Relaxed point defects in Rb2Zn3Sn2S8 (Cccm)

Each is one defect in a periodic cell, named by the atoms that it adds and removes. Nearby atoms may have rearranged, and its site needn't be the most stable one. Unless it was free, the lattice is the bulk crystal's, which may come from another functional.

Rb in place of one S atom (Rb9S31Sn8Zn12, charge -1), relaxed in r2SCAN:
60
Lattice="0 -9.9954 0 -12.0917 0 0 0 0 -15.0525" pbc="T T T"
Rb -3.827 -8.827 -15.021
Rb -0.975 -6.275 -14.957
Rb -9.849 -3.616 -14.986
Rb -4.824 -3.935 -14.747
Rb -7.949 -0.295 -13.928
S -1.74 -3.647 -13.047
S -4.545 -1.092 -12.932
S -10.823 -5.727 -12.744
S -1.573 -8.504 -12.474
S -7.535 -3.465 -12.512
S -5.034 -6.762 -12.399
S -10.751 -1.599 -12.347
Sn -9.099 -7.512 -11.839
Zn -11.856 -3.741 -11.79
Sn -3.03 -2.342 -11.542
Zn -6.167 -1.847 -11.43
Zn -0.094 -6.912 -11.327
Zn -6.278 -4.996 -11.286
Zn -0.101 -0.15 -11.213
Sn -3.149 -7.399 -10.916
Zn -6.176 -8.069 -10.506
S -7.274 -0.063 -10.533
Sn -9.237 -2.48 -10.38
S -10.831 -8.479 -10.171
S -4.776 -3.438 -10.153
S -7.736 -6.34 -10.009
S -1.634 -5.807 -10.031
S -1.811 -1.102 -9.918
S -11.174 -3.861 -9.623
S -4.386 -8.185 -9.073
Rb -4.912 -1.117 -7.793
Rb -8.258 -8.756 -7.657
Rb -11.28 -6.414 -7.671
Rb -1.673 -3.496 -7.648
S -1.571 -6.11 -5.276
S -10.573 -3.827 -5.332
S -7.535 -1.024 -5.202
S -4.538 -9.018 -5.038
S -4.626 -3.492 -4.982
S -10.661 -8.486 -4.899
S -7.421 -6.554 -4.912
S -1.411 -1.431 -4.919
Sn -9.061 -2.482 -4.097
Sn -3.025 -7.512 -4.03
Zn -0.004 -6.812 -3.762
Zn -6.033 -5 -3.774
Zn -12.067 -9.99 -3.694
Zn -12.061 -3.109 -3.741
Zn -6.024 -1.878 -3.701
Zn -6.063 -8.132 -3.593
Sn -2.999 -2.519 -3.424
Sn -9.055 -7.464 -3.338
S -1.376 -8.481 -2.485
S -4.598 -6.415 -2.478
S -7.46 -3.538 -2.549
S -10.646 -1.479 -2.519
S -10.585 -6.011 -2.234
S -1.496 -3.923 -2.236
S -4.529 -1.314 -2.056
S -7.597 -8.818 -2.027

Rb in place of one S atom (Rb9S31Sn8Zn12, charge +2, atomic moments summing to 0.6 μB), relaxed in r2SCAN:
60
Lattice="0 -9.9954 0 -12.0917 0 0 0 0 -15.0525" pbc="T T T"
Rb -8.219 -0.269 -14.452
S -4.54 -1.155 -12.954
S -1.833 -3.959 -12.707
S -11.055 -1.446 -12.721
S -10.998 -5.71 -12.587
S -1.736 -8.433 -12.502
S -7.696 -3.341 -12.532
S -5.161 -6.586 -12.324
Sn -9.417 -7.323 -11.633
Zn -11.977 -3.529 -11.621
Sn -3.145 -2.411 -11.454
Zn -6.148 -1.699 -11.446
Zn -0.358 -0.066 -11.353
Zn -0.375 -6.879 -11.218
Zn -6.358 -4.826 -11.204
Sn -9.308 -2.087 -11.14
Sn -3.332 -7.519 -10.885
Zn -6.38 -7.855 -10.674
S -7.761 -0.295 -10.589
S -10.992 -8.525 -10.194
S -4.993 -3.299 -10.051
S -7.889 -6.287 -9.971
S -1.738 -1.243 -9.924
S -1.865 -6.107 -9.661
S -10.636 -3.442 -9.734
S -4.758 -8.947 -9.609
Rb -11.083 -6.527 -7.494
Rb -0.995 -3.437 -7.483
Rb -7.445 -8.64 -7.302
Rb -4.28 -1.341 -7.306
S -7.462 -1.23 -5.308
S -4.484 -8.793 -5.229
S -1.416 -5.986 -5.176
S -10.542 -3.979 -5.159
S -10.584 -8.529 -4.907
S -4.545 -3.601 -4.882
S -1.353 -1.475 -4.911
S -7.421 -6.449 -4.845
Sn -2.949 -7.417 -4.067
Sn -9.001 -2.534 -4.067
Zn -5.954 -8.053 -3.653
Zn -12 -6.881 -3.701
Zn -5.999 -1.936 -3.706
Zn -12.023 -0.004 -3.706
Zn -6.016 -4.992 -3.639
Zn -12.015 -3.123 -3.624
Sn -2.943 -2.52 -3.392
Sn -8.985 -7.543 -3.334
S -1.381 -8.526 -2.534
S -10.568 -1.451 -2.514
S -4.525 -6.426 -2.436
S -7.42 -3.512 -2.43
S -7.444 -8.94 -2.176
S -4.494 -1.195 -2.167
S -10.513 -6.23 -2.076
S -1.455 -3.8 -2.045
Rb -3.935 -8.813 -0.111
Rb -9.983 -3.719 -0.123
Rb -0.996 -6.36 -0.046
Rb -4.588 -3.879 -0.003

Zn in place of one S atom (Rb8S31Sn8Zn13, charge +2), loosely relaxed in r2SCAN:
60
Lattice="0 -9.9954 0 -12.0917 0 0 0 0 -15.0525" pbc="T T T"
S -1.599 -3.75 -12.948
S -4.717 -0.892 -12.83
S -10.609 -5.768 -12.737
S -7.582 -3.647 -12.704
S -10.589 -1.292 -12.599
S -1.42 -8.548 -12.483
S -4.809 -6.633 -12.425
Sn -8.913 -7.347 -12.068
Sn -3.174 -2.391 -11.798
Zn -6.226 -1.934 -11.484
Zn -11.971 -6.98 -11.368
Zn -6.127 -4.938 -11.361
Zn -9.295 -9.861 -11.309
Sn -9.331 -2.896 -11.192
Zn -0.196 -0.177 -11.204
Sn -2.971 -7.42 -10.983
Zn -0.576 -3.804 -10.893
Zn -5.891 -7.633 -10.547
S -4.781 -3.437 -10.233
S -10.772 -8.603 -10.091
S -7.662 -6.327 -10.101
S -1.597 -1.627 -10.081
S -7.871 -1.153 -10.076
S -1.391 -5.936 -9.91
S -10.745 -3.866 -9.623
S -4.292 -8.644 -9.409
Rb -4.481 -1.392 -7.452
Rb -7.382 -8.588 -7.363
Rb -10.78 -6.51 -7.443
Rb -1.3 -3.584 -7.298
S -1.377 -6.203 -5.367
S -10.568 -3.886 -5.391
S -7.407 -1.195 -5.426
S -4.521 -8.882 -5.284
S -4.462 -3.577 -4.992
S -10.507 -8.523 -4.889
S -7.415 -6.469 -4.913
S -1.38 -1.418 -4.92
Sn -8.975 -2.542 -4.252
Sn -2.944 -7.506 -4.154
Zn -11.989 -9.975 -3.755
Zn -11.983 -6.883 -3.761
Zn -5.929 -5.014 -3.787
Zn -11.981 -3.06 -3.778
Zn -5.948 -1.96 -3.837
Zn -5.957 -8.068 -3.691
Sn -2.93 -2.536 -3.384
Sn -8.968 -7.459 -3.299
S -7.42 -3.567 -2.662
S -10.492 -1.449 -2.656
S -1.361 -8.531 -2.566
S -4.474 -6.426 -2.57
S -10.538 -6.066 -2.174
S -1.364 -3.905 -2.237
S -4.512 -1.21 -2.209
S -7.421 -8.801 -2.087
Rb -4.07 -8.692 -0.198
Rb -7.197 -1.469 -0.213
Rb -1.053 -6.387 -0.073
Rb -10.865 -3.416 -0.138

Zn in place of one Rb atom (Rb7S32Sn8Zn13, charge +1), loosely relaxed in r2SCAN:
60
Lattice="0 -9.9954 0 -12.0917 0 0 0 0 -15.0525" pbc="T T T"
S -1.588 -3.673 -12.891
S -4.835 -1.017 -12.867
S -10.723 -5.96 -12.757
S -7.76 -9.064 -12.563
S -4.774 -6.607 -12.619
S -1.598 -8.44 -12.427
S -10.764 -1.318 -12.395
S -7.683 -3.569 -12.301
Zn -5.458 -8.832 -12.178
Sn -3.123 -2.366 -11.654
Sn -9.253 -7.393 -11.601
Zn -6.207 -5.226 -11.289
Zn -0.163 -9.871 -11.215
Zn -0.16 -6.748 -11.211
Zn -0.137 -2.993 -11.226
Zn -6.197 -2.055 -11.232
Sn -3.176 -7.354 -10.899
Sn -9.247 -2.359 -10.832
S -4.71 -3.593 -10.239
Zn -7.061 -8.869 -10.115
S -10.848 -8.382 -10.038
S -1.612 -1.367 -10.044
S -4.672 -8.967 -9.877
S -7.643 -6.587 -9.932
S -1.723 -5.915 -9.76
S -10.733 -3.748 -9.64
S -7.555 -1.073 -9.553
Rb -4.882 -1.32 -7.377
Rb -9.91 -6.456 -7.282
Rb -1.247 -3.557 -7.336
S -1.347 -6.17 -5.334
S -10.566 -3.845 -5.331
S -4.411 -8.931 -5.218
S -7.483 -1.047 -5.238
S -7.408 -6.577 -4.951
S -4.53 -3.576 -4.981
S -10.573 -8.563 -4.802
S -1.404 -1.466 -4.82
Sn -9.009 -2.495 -4.151
Sn -2.921 -7.46 -4.128
Zn -5.957 -8.125 -3.765
Zn -6.012 -5.055 -3.82
Zn -6.013 -2 -3.764
Zn -11.977 -6.882 -3.725
Zn -12.019 -3.103 -3.715
Zn -12.045 -9.993 -3.629
Sn -8.957 -7.517 -3.288
Sn -2.979 -2.611 -3.341
S -4.492 -6.383 -2.594
S -7.486 -3.637 -2.615
S -1.393 -8.508 -2.492
S -10.554 -1.479 -2.524
S -1.399 -3.97 -2.188
S -7.359 -8.788 -2.06
S -10.508 -6.099 -2.142
S -4.572 -1.394 -2.079
Rb -4.1 -8.739 -0.409
Rb -7.457 -1.447 -0.157
Rb -1.098 -6.409 -0.029
Rb -10.867 -3.483 -0.024

Zn in place of one Sn atom (Rb8S32Sn7Zn13, charge -2), relaxed in r2SCAN:
60
Lattice="0 -9.9954 0 -12.0917 0 0 0 0 -15.0525" pbc="T T T"
Rb -4.952 -8.44 -14.893
Rb -1.095 -6.555 -14.899
Rb -10.711 -3.648 -14.931
Rb -7.424 -1.352 -14.932
S -7.536 -8.858 -12.872
S -10.612 -6.137 -12.867
S -1.487 -3.89 -12.877
S -4.562 -1.118 -12.879
S -1.497 -8.643 -12.439
S -4.558 -6.347 -12.437
S -7.481 -3.489 -12.448
S -10.666 -1.511 -12.445
Zn -9.076 -7.502 -11.794
Sn -3.025 -2.504 -11.705
Zn -6.217 -8.001 -11.275
Zn -11.932 -7.002 -11.274
Zn -12.081 -3.174 -11.301
Zn -6.061 -1.831 -11.302
Zn -12.045 -9.984 -11.165
Zn -6.109 -5.015 -11.168
Sn -3.027 -7.495 -10.925
Sn -9.07 -2.495 -10.883
S -10.574 -8.597 -10.131
S -7.574 -6.406 -10.13
S -4.591 -3.49 -10.105
S -1.465 -1.514 -10.102
S -4.614 -8.825 -9.747
S -1.441 -6.168 -9.745
S -10.619 -3.811 -9.645
S -7.52 -1.176 -9.65
Rb -7.337 -8.478 -7.713
Rb -10.793 -6.513 -7.722
Rb -1.286 -3.603 -7.616
Rb -4.764 -1.396 -7.616
S -4.552 -8.882 -5.34
S -1.494 -6.112 -5.342
S -10.603 -3.896 -5.332
S -7.534 -1.102 -5.333
S -10.647 -8.529 -4.965
S -7.489 -6.464 -4.962
S -4.602 -3.515 -4.94
S -1.443 -1.483 -4.94
Sn -3.023 -7.496 -4.162
Sn -9.069 -2.499 -4.17
Zn -6.043 -8.108 -3.784
Zn -0.001 -6.885 -3.788
Zn -6.052 -4.992 -3.77
Zn -12.086 -3.128 -3.758
Zn -6.051 -1.869 -3.758
Zn -12.083 -0.006 -3.771
Sn -9.069 -7.497 -3.399
Sn -3.023 -2.498 -3.354
S -1.44 -8.53 -2.603
S -4.604 -6.463 -2.6
S -7.495 -3.525 -2.588
S -10.642 -1.473 -2.587
S -7.535 -8.892 -2.237
S -10.603 -6.101 -2.239
S -1.485 -3.905 -2.198
S -4.56 -1.091 -2.199

Zn in place of one Sn atom (Rb8S32Sn7Zn13, charge -1, atomic moments summing to 0.6 μB), relaxed in r2SCAN:
60
Lattice="0 -9.9954 0 -12.0917 0 0 0 0 -15.0525" pbc="T T T"
Rb -4.901 -8.482 -14.966
Rb -1.146 -6.513 -14.969
Rb -10.781 -3.61 -14.999
Rb -7.357 -1.39 -15
S -1.489 -3.886 -12.883
S -4.565 -1.12 -12.884
S -7.595 -8.845 -12.799
S -10.551 -6.147 -12.796
S -1.459 -8.583 -12.461
S -4.596 -6.409 -12.458
S -7.491 -3.515 -12.48
S -10.655 -1.485 -12.478
Sn -3.027 -2.503 -11.713
Zn -9.075 -7.5 -11.617
Zn -0.008 -3.121 -11.307
Zn -6.047 -1.879 -11.306
Zn -12.048 -9.979 -11.216
Zn -6.173 -8.024 -11.236
Zn -11.974 -6.971 -11.236
Zn -6.106 -5.018 -11.214
Sn -3.026 -7.496 -10.929
Sn -9.072 -2.497 -10.918
S -10.61 -8.58 -10.11
S -7.541 -6.42 -10.108
S -4.593 -3.513 -10.125
S -1.465 -1.489 -10.122
S -4.585 -8.863 -9.756
S -1.468 -6.131 -9.755
S -10.609 -3.883 -9.741
S -7.536 -1.109 -9.741
Rb -7.303 -8.482 -7.629
Rb -10.832 -6.511 -7.634
Rb -1.256 -3.569 -7.579
Rb -4.793 -1.431 -7.581
S -4.56 -8.88 -5.345
S -1.484 -6.115 -5.345
S -10.604 -3.896 -5.337
S -7.532 -1.105 -5.338
S -10.641 -8.528 -4.946
S -7.494 -6.465 -4.943
S -4.598 -3.52 -4.936
S -1.446 -1.479 -4.935
Sn -3.022 -7.497 -4.172
Sn -9.068 -2.499 -4.175
Zn -6.041 -8.106 -3.775
Zn -0.001 -6.889 -3.777
Zn -6.047 -4.994 -3.765
Zn -12.088 -3.125 -3.762
Zn -6.048 -1.873 -3.763
Zn -12.086 -0.005 -3.766
Sn -9.068 -7.498 -3.376
Sn -3.023 -2.499 -3.35
S -1.448 -8.53 -2.601
S -4.595 -6.465 -2.598
S -7.497 -3.527 -2.592
S -10.638 -1.472 -2.591
S -7.527 -8.887 -2.213
S -10.608 -6.108 -2.214
S -1.482 -3.903 -2.196
S -4.563 -1.094 -2.196

Sn in place of one S atom (Rb8S31Sn9Zn12, charge -2), loosely relaxed in r2SCAN:
60
Lattice="0 -9.9954 0 -12.0917 0 0 0 0 -15.0525" pbc="T T T"
Rb -7.316 -1.393 -14.984
Rb -4.609 -8.596 -14.859
Rb -10.131 -3.929 -14.684
S -7.433 -8.878 -12.89
S -10.664 -6.572 -12.863
S -4.647 -1.379 -12.942
S -1.597 -4.162 -12.78
S -11.035 -1.444 -12.763
S -1.881 -8.552 -12.69
S -4.788 -6.217 -12.517
S -7.854 -3.208 -12.277
Sn -3.21 -2.796 -11.686
Sn -9.186 -7.932 -11.484
Zn -0.386 -0.044 -11.474
Zn -0.093 -7.434 -11.401
Zn -0.065 -3.09 -11.432
Zn -6.12 -7.915 -11.298
Zn -6.432 -4.79 -11.287
Zn -6.201 -1.818 -11.306
Sn -3.143 -7.254 -11.017
Sn -9.482 -1.669 -10.596
S -1.727 -1.566 -10.216
S -7.629 -6.427 -10.138
S -4.735 -3.693 -10.028
S -4.589 -8.675 -9.78
S -1.342 -6.359 -9.762
S -10.687 -3.661 -9.79
Sn -10.76 -9.26 -9.509
S -7.273 -1.098 -9.485
Rb -4.41 -1.316 -7.753
Rb -10.003 -6.037 -7.714
Rb -1.203 -3.69 -7.723
Rb -7.129 -8.498 -7.562
S -4.495 -8.856 -5.327
S -1.442 -6.065 -5.341
S -10.546 -3.853 -5.303
S -7.501 -1.076 -5.314
S -10.574 -8.484 -4.99
S -4.572 -3.474 -4.97
S -1.38 -1.479 -4.993
S -7.429 -6.426 -4.933
Sn -2.958 -7.458 -4.169
Sn -9.026 -2.451 -4.128
Zn -5.969 -8.079 -3.751
Zn -12.019 -6.871 -3.831
Zn -5.978 -4.949 -3.759
Zn -6 -1.832 -3.772
Zn -12.012 0.001 -3.823
Zn -12.046 -3.105 -3.741
Sn -9.016 -7.495 -3.386
Sn -2.973 -2.465 -3.403
S -1.374 -8.528 -2.639
S -4.538 -6.44 -2.586
S -7.438 -3.501 -2.569
S -10.618 -1.459 -2.559
S -7.464 -8.849 -2.198
S -10.551 -6.075 -2.247
S -1.465 -3.848 -2.202
S -4.501 -1.062 -2.226
Rb -1.098 -6.431 -0.036

Sn in place of one S atom (Rb8S31Sn9Zn12, charge -1, atomic moments summing to 0.5 μB), loosely relaxed in r2SCAN:
60
Lattice="0 -9.9954 0 -12.0917 0 0 0 0 -15.0525" pbc="T T T"
Rb -7.265 -1.494 -14.987
Rb -10.72 -3.553 -14.938
Rb -4.689 -8.593 -14.794
S -10.649 -6.31 -12.973
S -7.549 -8.925 -12.878
S -4.597 -1.57 -12.894
S -11.277 -1.23 -12.772
S -1.485 -4.245 -12.727
S -1.869 -8.256 -12.609
S -4.896 -6.212 -12.414
S -7.891 -3.169 -12.171
Zn -0.464 -6.262 -11.766
Sn -9.38 -7.885 -11.624
Sn -3.255 -3.017 -11.563
Zn -0.743 -0.002 -11.622
Zn -0.021 -2.907 -11.378
Zn -6.267 -7.968 -11.264
Zn -6.526 -4.847 -11.154
Zn -6.154 -1.814 -11.234
Sn -3.268 -7.228 -10.863
Sn -9.259 -1.837 -10.444
S -1.823 -1.6 -10.216
S -7.816 -6.517 -10.124
S -4.746 -3.876 -9.88
Sn -10.851 -9.498 -9.782
S -4.689 -8.779 -9.794
S -10.725 -3.708 -9.757
S -1.411 -6.296 -9.672
S -7.129 -1.25 -9.296
Rb -10.316 -6.258 -7.724
Rb -1.177 -3.626 -7.621
Rb -4.309 -1.36 -7.623
Rb -7.111 -8.512 -7.496
S -1.362 -6.117 -5.398
S -10.438 -3.867 -5.379
S -4.437 -8.886 -5.325
S -7.374 -1.094 -5.309
S -10.453 -8.505 -5.022
S -1.308 -1.497 -5.013
S -7.323 -6.453 -4.917
S -4.451 -3.513 -4.934
Sn -2.876 -7.496 -4.198
Sn -8.905 -2.5 -4.174
Zn -11.924 -6.891 -3.887
Zn -11.913 -0.011 -3.891
Zn -11.938 -3.117 -3.82
Zn -5.89 -8.116 -3.722
Zn -5.869 -4.994 -3.741
Zn -5.901 -1.873 -3.749
Sn -8.922 -7.497 -3.38
Sn -2.875 -2.465 -3.381
S -1.272 -8.57 -2.7
S -4.419 -6.488 -2.57
S -7.346 -3.537 -2.582
S -10.511 -1.461 -2.64
S -10.49 -6.081 -2.282
S -7.397 -8.867 -2.17
S -1.324 -3.857 -2.23
S -4.411 -1.089 -2.187
Rb -1.082 -6.512 -0.228

Sn in place of one Rb atom (Rb7S32Sn9Zn12, charge +1), loosely relaxed in r2SCAN:
60
Lattice="0 -9.9954 0 -12.0917 0 0 0 0 -15.0525" pbc="T T T"
Rb -4.951 -8.423 -15.038
Rb -7.058 -1.671 -15.05
S -1.51 -3.924 -12.836
S -7.561 -8.946 -12.729
S -10.579 -6.136 -12.699
S -4.603 -1.026 -12.715
S -10.681 -1.416 -12.402
S -1.555 -8.493 -12.305
S -4.707 -6.523 -12.296
S -7.548 -3.55 -12.296
Sn -3.054 -2.523 -11.676
Sn -9.128 -7.619 -11.525
Zn -0.029 -3.105 -11.272
Zn -0.07 -9.994 -11.204
Zn -6.08 -8.194 -11.168
Zn -0.023 -6.889 -11.162
Zn -6.081 -1.91 -11.187
Zn -6.138 -5.03 -11.118
Sn -9.115 -2.39 -10.783
Sn -3.057 -7.388 -10.731
S -4.605 -3.569 -10.08
S -1.516 -1.483 -10.089
S -10.735 -8.568 -9.966
S -7.524 -6.563 -9.893
S -10.645 -3.816 -9.666
S -1.485 -6.064 -9.595
S -7.525 -1.031 -9.619
S -4.626 -8.804 -9.448
Sn -6.452 -8.256 -7.472
Rb -10.191 -6.337 -7.539
Rb -1.179 -3.496 -7.533
Rb -4.853 -1.65 -7.54
S -4.613 -8.84 -5.563
S -1.481 -6.079 -5.473
S -10.622 -3.8 -5.414
S -7.504 -1.007 -5.439
S -7.502 -6.565 -5.171
S -10.715 -8.566 -5.103
S -4.591 -3.559 -4.983
S -1.507 -1.48 -4.98
Sn -3.045 -7.39 -4.313
Sn -9.101 -2.376 -4.286
Zn -0.056 -9.994 -3.875
Zn -6.062 -8.193 -3.854
Zn -0.01 -6.886 -3.904
Zn -6.121 -5.018 -3.948
Zn -6.061 -1.895 -3.872
Zn -0.013 -3.1 -3.808
Sn -9.115 -7.624 -3.536
Sn -3.037 -2.518 -3.383
S -1.529 -8.495 -2.754
S -4.698 -6.513 -2.754
S -7.534 -3.538 -2.776
S -10.671 -1.41 -2.667
S -10.561 -6.128 -2.376
S -7.557 -8.942 -2.312
S -4.586 -1.033 -2.328
S -1.487 -3.929 -2.243
Rb -0.927 -6.66 0
Rb -10.955 -3.458 -0.001

Sn in place of one Zn atom (Rb8S32Sn9Zn11, charge +2), loosely relaxed in r2SCAN:
60
Lattice="0 -9.9954 0 -12.0917 0 0 0 0 -15.0525" pbc="T T T"
S -10.464 -6.181 -13.124
S -4.524 -1.342 -12.875
S -7.507 -9.027 -12.823
S -1.365 -4.204 -12.635
S -7.492 -3.661 -12.555
S -4.59 -6.485 -12.452
S -1.352 -8.221 -12.397
S -10.628 -1.41 -12.404
Sn -8.98 -7.53 -11.76
Sn -3.048 -2.685 -11.604
Zn -0.002 -9.856 -11.292
Zn -6.03 -8.186 -11.295
Sn -12.08 -6.269 -11.3
Zn -6.051 -5.055 -11.292
Zn -0.005 -2.876 -11.292
Zn -6.066 -2.001 -11.292
Sn -9.057 -2.695 -10.989
Sn -3.105 -7.501 -10.822
S -10.744 -8.228 -10.182
S -1.474 -1.412 -10.183
S -7.493 -6.511 -10.136
S -10.732 -4.207 -9.953
S -4.615 -3.645 -10.036
S -4.557 -9.015 -9.757
S -7.602 -1.353 -9.698
S -1.609 -6.146 -9.482
Rb -7.231 -8.548 -7.452
Rb -1.226 -3.451 -7.405
Rb -4.844 -1.519 -7.423
Rb -10.574 -6.389 -7.284
S -4.577 -8.868 -5.37
S -1.45 -6.112 -5.369
S -10.624 -3.791 -5.362
S -7.507 -1.084 -5.341
S -10.614 -8.536 -4.903
S -7.514 -6.466 -4.911
S -4.577 -3.53 -4.914
S -1.473 -1.419 -4.929
Sn -3.017 -7.489 -4.223
Sn -9.061 -2.451 -4.181
Zn -12.09 -9.977 -3.763
Zn -6.038 -8.111 -3.763
Zn 0 -6.9 -3.767
Zn -6.043 -4.999 -3.766
Zn -12.088 -3.033 -3.767
Zn -6.047 -1.896 -3.767
Sn -3.03 -2.453 -3.35
Sn -9.071 -7.491 -3.307
S -1.478 -8.539 -2.628
S -4.567 -6.454 -2.619
S -7.516 -3.538 -2.622
S -10.615 -1.416 -2.599
S -7.504 -8.867 -2.16
S -10.643 -6.105 -2.17
S -1.461 -3.801 -2.179
S -4.588 -1.085 -2.191
Rb -1.522 -6.388 -0.247
Rb -4.846 -8.546 -0.082
Rb -10.86 -3.459 -0.125
Rb -7.251 -1.522 -0.115

Sn in place of one Zn atom (Rb8S32Sn9Zn11, charge +1, atomic moments summing to 0.7 μB), relaxed in r2SCAN:
60
Lattice="0 -9.9954 0 -12.0917 0 0 0 0 -15.0525" pbc="T T T"
S -10.392 -6.306 -13.27
S -4.528 -1.252 -12.905
S -7.489 -9.067 -12.834
S -1.416 -4.082 -12.696
S -7.484 -3.572 -12.505
S -1.416 -8.326 -12.403
S -4.588 -6.504 -12.404
S -10.63 -1.393 -12.421
Sn -9.006 -7.571 -11.807
Sn -3.038 -2.593 -11.648
Zn -0.005 -9.86 -11.291
Zn -6.05 -8.188 -11.292
Sn -0.002 -6.294 -11.283
Zn -6.053 -5.03 -11.292
Zn -12.082 -2.904 -11.296
Zn -6.044 -1.926 -11.294
Sn -9.046 -2.576 -10.938
Sn -3.1 -7.565 -10.777
S -10.681 -8.336 -10.169
S -7.511 -6.516 -10.181
S -1.459 -1.414 -10.161
S -4.606 -3.579 -10.081
S -10.655 -4.084 -9.906
S -4.601 -9.088 -9.773
S -7.556 -1.227 -9.692
S -1.731 -6.288 -9.315
Rb -7.218 -8.522 -7.506
Rb -1.24 -3.48 -7.482
Rb -10.678 -6.42 -7.377
Rb -4.846 -1.53 -7.449
S -4.566 -8.874 -5.357
S -10.623 -3.812 -5.367
S -1.468 -6.085 -5.339
S -7.514 -1.082 -5.339
S -10.628 -8.529 -4.914
S -7.506 -6.469 -4.924
S -4.579 -3.53 -4.907
S -1.466 -1.442 -4.933
Sn -3.019 -7.487 -4.204
Sn -9.066 -2.46 -4.187
Zn 0.001 -9.986 -3.765
Zn -6.04 -8.116 -3.764
Zn -0.004 -6.886 -3.766
Zn -6.044 -5.003 -3.765
Zn -12.087 -3.058 -3.764
Zn -6.048 -1.89 -3.766
Sn -9.072 -7.487 -3.328
Sn -3.024 -2.463 -3.343
S -1.467 -8.537 -2.619
S -4.577 -6.46 -2.605
S -7.516 -3.539 -2.626
S -10.62 -1.433 -2.597
S -7.517 -8.873 -2.176
S -10.629 -6.081 -2.199
S -1.46 -3.819 -2.169
S -4.582 -1.082 -2.194
Rb -1.409 -6.425 -0.157
Rb -7.244 -1.528 -0.087
Rb -4.865 -8.524 -0.028
Rb -10.836 -3.482 -0.049
